Relaxed surfaces of Sn6SiO8 (P63mc)

Miller indices refer to the conventional cell with roughly a = 7.4 Å, c = 12.0 Å. A slab's termination, or an adsorbate's site, needn't be the most stable one. Unless it was free, the lattice is the bulk crystal's, which may come from another functional.

A (10-10) slab (32 O, 4 Si and 24 Sn atoms), relaxed in r2SCAN with the first 22 atoms held:
60
Lattice="7.3212 0 0 0 11.8495 0 0 0 26.8111" pbc="T T F"
O 3.661 2.045 10.953
Sn 3.661 11.829 11.221
O 0 5.645 11.292
O 0 10.171 11.292
Si 0 11.817 11.292
O 1.537 7.969 12.179
O 5.784 7.969 12.179
Sn 1.769 5.904 12.313
Sn 5.553 5.904 12.313
O 0 0.524 12.846
Sn 0 8.776 13.331
Sn 0 2.852 13.48
O 0 6.449 13.965
Sn 1.769 11.829 14.498
Sn 5.553 11.829 14.498
O 1.537 2.045 14.632
O 5.784 2.045 14.632
O 0 4.246 15.519
Si 0 5.892 15.519
O 0 11.57 15.519
Sn 3.661 5.904 15.59
O 3.661 7.969 15.858
Sn 3.661 3.357 7.128
O 3.661 5.309 7.827
Sn 1.805 0.398 8.326
Sn 5.516 0.398 8.326
O 2.187 2.459 8.433
O 5.134 2.459 8.433
O 3.661 11.751 9.097
Sn 0 5.986 9.208
Si 3.661 5.793 9.361
O 0 8.032 9.516
O 2.305 6.589 9.858
O 5.016 6.589 9.858
O 3.661 4.409 10.239
Sn 1.783 8.8 10.269
Sn 5.538 8.8 10.269
Sn 1.945 3.066 10.43
Sn 5.376 3.066 10.43
O 1.336 0.508 10.48
O 5.985 0.508 10.48
O 1.336 6.432 16.331
O 5.985 6.432 16.331
Sn 1.945 8.991 16.381
Sn 5.376 8.991 16.381
Sn 1.783 2.875 16.542
Sn 5.538 2.875 16.542
O 3.661 10.334 16.572
O 2.305 0.665 16.953
O 5.016 0.665 16.953
O 0 2.107 17.295
Si 3.661 11.718 17.45
Sn 0 0.061 17.603
O 3.661 5.826 17.714
O 2.187 8.384 18.378
O 5.134 8.384 18.378
Sn 1.805 6.323 18.485
Sn 5.516 6.323 18.485
O 3.661 11.234 18.984
Sn 3.661 9.281 19.684

A (10-10) slab (32 O, 4 Si and 24 Sn atoms), relaxed in r2SCAN with the first 30 atoms held:
60
Lattice="7.3212 0 0 0 11.8495 0 0 0 26.8111" pbc="T T F"
Sn 3.661 3.357 5.878
O 3.661 5.309 6.577
Sn 1.805 0.398 7.076
Sn 5.516 0.398 7.076
O 2.187 2.459 7.183
O 5.134 2.459 7.183
O 3.661 11.751 7.847
Sn 0 5.986 7.958
Si 3.661 5.793 8.111
O 0 8.032 8.266
O 2.305 6.589 8.608
O 5.016 6.589 8.608
O 3.661 4.409 8.989
Sn 1.783 8.8 9.019
Sn 5.538 8.8 9.019
O 1.336 0.508 9.23
O 5.985 0.508 9.23
Sn 1.945 3.066 9.18
Sn 5.376 3.066 9.18
O 3.661 2.045 9.703
O 0 5.645 10.042
O 0 10.171 10.042
Si 0 11.817 10.042
Sn 3.661 11.829 9.971
O 1.537 7.969 10.929
O 5.784 7.969 10.929
Sn 1.769 5.904 11.063
Sn 5.553 5.904 11.063
O 0 0.524 11.596
Sn 0 8.776 12.081
Sn 0 3.091 12.438
O 0 6.476 12.844
Sn 1.709 0.059 13.118
Sn 5.612 0.059 13.118
O 1.531 2.097 13.462
O 5.791 2.097 13.462
O 0 11.581 14.246
O 0 4.221 14.304
Si 0 5.847 14.358
O 3.661 7.718 14.368
Sn 3.661 5.659 14.505
Sn 1.975 8.818 14.978
Sn 5.347 8.818 14.978
O 1.339 6.332 15.193
O 5.982 6.332 15.193
O 3.661 10.198 15.201
Sn 1.817 2.717 15.447
Sn 5.504 2.717 15.447
O 2.309 0.549 15.689
O 5.012 0.549 15.689
O 0 1.978 16.135
Si 3.661 11.564 16.12
Sn 0 11.75 16.323
O 3.661 5.782 16.605
O 2.198 8.34 17.024
O 5.123 8.34 17.024
Sn 1.792 6.316 17.33
Sn 5.529 6.316 17.33
O 3.661 11.09 17.655
Sn 3.661 9.171 18.357

A (10-10) slab with CO added as an adsorbate (1 C, 33 O, 4 Si and 24 Sn atoms), relaxed in r2SCAN with the first 30 atoms held:
62
Lattice="7.3212 0 0 0 11.8495 0 0 0 26.8111" pbc="T T F"
Sn 3.661 3.357 5.878
O 3.661 5.309 6.577
Sn 1.805 0.398 7.076
Sn 5.516 0.398 7.076
O 2.187 2.459 7.183
O 5.134 2.459 7.183
O 3.661 11.751 7.847
Sn 0 5.986 7.958
Si 3.661 5.793 8.111
O 0 8.032 8.266
O 2.305 6.589 8.608
O 5.016 6.589 8.608
O 3.661 4.409 8.989
Sn 1.783 8.8 9.019
Sn 5.538 8.8 9.019
O 1.336 0.508 9.23
O 5.985 0.508 9.23
Sn 1.945 3.066 9.18
Sn 5.376 3.066 9.18
O 3.661 2.045 9.703
O 0 5.645 10.042
O 0 10.171 10.042
Si 0 11.817 10.042
Sn 3.661 11.829 9.971
O 1.537 7.969 10.929
O 5.784 7.969 10.929
Sn 1.769 5.904 11.063
Sn 5.553 5.904 11.063
O 0 0.524 11.596
Sn 0 8.776 12.081
Sn 0.038 3.02 12.419
O 7.303 6.442 12.844
Sn 5.735 11.832 13.046
Sn 1.859 0.053 13.305
O 5.831 2.024 13.457
O 1.571 2.102 13.493
O 7.285 4.18 14.31
O 0.056 11.551 14.287
Si 7.32 5.808 14.354
O 3.708 7.679 14.365
Sn 3.666 5.621 14.501
Sn 2.023 8.79 14.945
Sn 5.399 8.758 15.009
O 1.365 6.279 15.156
O 6.01 6.308 15.227
O 3.726 10.158 15.21
Sn 5.571 2.723 15.407
Sn 1.849 2.705 15.481
O 2.457 0.56 15.551
O 5.113 0.49 15.817
Si 3.718 11.526 16.124
O 0.037 1.947 16.15
Sn 7.185 11.722 16.363
O 3.661 5.748 16.603
O 2.188 8.302 16.992
O 5.113 8.302 17.054
Sn 1.782 6.278 17.298
Sn 5.519 6.277 17.36
O 3.586 11.06 17.654
Sn 3.614 9.136 18.353
O 3.73 6.266 21.919
C 2.69 6.428 22.319

A (10-10) slab (32 O, 4 Si and 24 Sn atoms), relaxed in r2SCAN with the first 30 atoms held:
60
Lattice="7.3212 0 0 0 11.8495 0 0 0 26.8111" pbc="T T F"
Sn 3.661 3.357 5.878
O 3.661 5.309 6.577
Sn 1.805 0.398 7.076
Sn 5.516 0.398 7.076
O 2.187 2.459 7.183
O 5.134 2.459 7.183
O 3.661 11.751 7.847
Sn 0 5.986 7.958
Si 3.661 5.793 8.111
O 0 8.032 8.266
O 2.305 6.589 8.608
O 5.016 6.589 8.608
O 3.661 4.409 8.989
Sn 1.783 8.8 9.019
Sn 5.538 8.8 9.019
O 1.336 0.508 9.23
O 5.985 0.508 9.23
Sn 1.945 3.066 9.18
Sn 5.376 3.066 9.18
O 3.661 2.045 9.703
O 0 5.645 10.042
O 0 10.171 10.042
Si 0 11.817 10.042
Sn 3.661 11.829 9.971
O 1.537 7.969 10.929
O 5.784 7.969 10.929
Sn 1.769 5.904 11.063
Sn 5.553 5.904 11.063
O 0 0.524 11.596
Sn 0 8.776 12.081
Sn 0.038 3.02 12.419
O 7.303 6.442 12.844
Sn 5.735 11.832 13.046
Sn 1.859 0.053 13.305
O 5.831 2.024 13.457
O 1.571 2.102 13.493
O 7.285 4.18 14.31
O 0.056 11.551 14.287
Si 7.32 5.808 14.354
O 3.708 7.679 14.365
Sn 3.666 5.621 14.501
Sn 2.023 8.79 14.945
Sn 5.399 8.758 15.009
O 1.365 6.279 15.156
O 6.01 6.308 15.227
O 3.726 10.158 15.21
Sn 5.571 2.723 15.407
Sn 1.849 2.705 15.481
O 2.457 0.56 15.551
O 5.113 0.49 15.817
Si 3.718 11.526 16.124
O 0.037 1.947 16.15
Sn 7.185 11.722 16.363
O 3.661 5.748 16.603
O 2.188 8.302 16.992
O 5.113 8.302 17.054
Sn 1.782 6.278 17.298
Sn 5.519 6.277 17.36
O 3.586 11.06 17.654
Sn 3.614 9.136 18.353

A (10-10) slab (32 O, 4 Si and 24 Sn atoms), relaxed in HSE06+D4 with the first 30 atoms held:
60
Lattice="7.3212 0 0 0 11.8495 0 0 0 26.8111" pbc="T T F"
Sn 3.661 3.357 5.878
O 3.661 5.309 6.577
Sn 1.805 0.398 7.076
Sn 5.516 0.398 7.076
O 2.187 2.459 7.183
O 5.134 2.459 7.183
O 3.661 11.751 7.847
Sn 0 5.986 7.958
Si 3.661 5.793 8.111
O 0 8.032 8.266
O 2.305 6.589 8.608
O 5.016 6.589 8.608
O 3.661 4.409 8.989
Sn 1.783 8.8 9.019
Sn 5.538 8.8 9.019
O 1.336 0.508 9.23
O 5.985 0.508 9.23
Sn 1.945 3.066 9.18
Sn 5.376 3.066 9.18
O 3.661 2.045 9.703
O 0 5.645 10.042
O 0 10.171 10.042
Si 0 11.817 10.042
Sn 3.661 11.829 9.971
O 1.537 7.969 10.929
O 5.784 7.969 10.929
Sn 1.769 5.904 11.063
Sn 5.553 5.904 11.063
O 0 0.524 11.596
Sn 0 8.776 12.081
Sn 0.028 2.987 12.335
O 7.3 6.429 12.791
Sn 5.696 11.828 13.051
Sn 1.816 0.032 13.203
O 5.818 2.025 13.386
O 1.561 2.079 13.408
O 7.252 4.163 14.236
O 0.05 11.525 14.232
Si 7.312 5.785 14.29
O 3.694 7.659 14.288
Sn 3.617 5.606 14.417
Sn 5.384 8.729 14.929
Sn 2.023 8.787 14.867
O 1.372 6.233 15.073
O 3.706 10.141 15.113
O 6.023 6.307 15.164
Sn 5.598 2.758 15.316
Sn 1.862 2.667 15.388
O 2.462 0.556 15.464
O 5.115 0.457 15.676
Si 3.719 11.516 16.014
O 0.039 1.938 16.062
Sn 7.165 11.72 16.294
O 3.65 5.731 16.516
O 2.182 8.288 16.906
O 5.1 8.28 16.968
Sn 1.778 6.267 17.21
Sn 5.505 6.254 17.268
O 3.613 11.057 17.546
Sn 3.615 9.145 18.263
